Relaxed crystal structures

RhGa (Pm-3m), relaxed in r2SCAN+rVV10:
{"group": "Pm-3m", "cell": {"a": 2.993}, "sites": [["Rh", "1a", 0, 0, 0], ["Ga", "1b", 0.5, 0.5, 0.5]]}

OsAl (Pm-3m), relaxed in r2SCAN+rVV10:
{"group": "Pm-3m", "cell": {"a": 2.991}, "sites": [["Os", "1a", 0, 0, 0], ["Al", "1b", 0.5, 0.5, 0.5]]}
